Crystal record: Ba6Sr8Ni (R-3)

The starting structure is a guess, made by putting other elements into another crystal's structure, and relaxing or resizing it with learned potentials.

Our DFT code relaxed the cell in r2SCAN, with our DFT code's soft PAW datasets, plane waves to 500 eV, Gaussian smearing of 0.1 eV. That geometry also served for the hybrid HSE06 (our DFT code). A copy was also relaxed with PBEsol (our DFT code).

Computing times, on virtual CPUs of a shared AMD EPYC server
Method | k-points | One run
r2SCAN (our DFT code) | 4×4×4 | 79 s on 2 CPUs
r2SCAN (VASP) | 4×4×4 | not given
PBEsol (our DFT code) | 4×4×4 | 74 s on 1 CPU
r2SCAN (our DFT code, second run) | 4×4×4 | 1.8 min on 4 CPUs
HSE06 (our DFT code) | 4×4×4 | 75 s on 12 CPUs
One run is the wall time to compute the 15-atom cell from scratch, at fixed geometry with those k-points, plus any analysis of its bands, orbitals and charges, which differs between methods.

The properties listed below are for a state with no moment on Ni. HSE06 tends to make a metal's bands too wide and its moments too large, so a GGA is often nearer to measurement. The density of states is a broadened average over interpolated bands, and can be 20% or more from the value at the Fermi level itself.

The crystal is trigonal (R-3). Its primitive cell in fractional coordinates:
a, b, c = 9.846, 9.846, 9.846 Å; α, β, γ = 72.79°, 72.79°, 72.79°
Ni 0 0 0
Sr 0.2465 0.2465 0.2465
Sr 0.7535 0.7535 0.7535
Sr 0.9717 0.0974 0.6917
Sr 0.0283 0.9026 0.3083
Sr 0.6917 0.9717 0.0974
Sr 0.3083 0.0283 0.9026
Sr 0.0974 0.6917 0.9717
Sr 0.9026 0.3083 0.0283
Ba 0.4652 0.6085 0.1746
Ba 0.5348 0.3915 0.8254
Ba 0.1746 0.4652 0.6085
Ba 0.8254 0.5348 0.3915
Ba 0.6085 0.1746 0.4652
Ba 0.3915 0.8254 0.5348

Formation energy (eV/atom): r2SCAN gives 0.012, PBEsol gives 0.001
Volume per atom (Å³): r2SCAN gives 56.52, PBEsol gives 51.60
Bulk modulus (GPa): PBEsol gives 12
Density of states within 0.4 eV of E_F (states/eV per atom): r2SCAN gives 1.28, HSE06 gives 1.06, PBEsol gives 1.34
Shear modulus (GPa): PBEsol gives 6
Debye temperature from elasticity (K): PBEsol gives 122

It has no band gap in r2SCAN. It has none in HSE06 either.

At 0 K, PBEsol finds no imaginary vibration at the zone centre.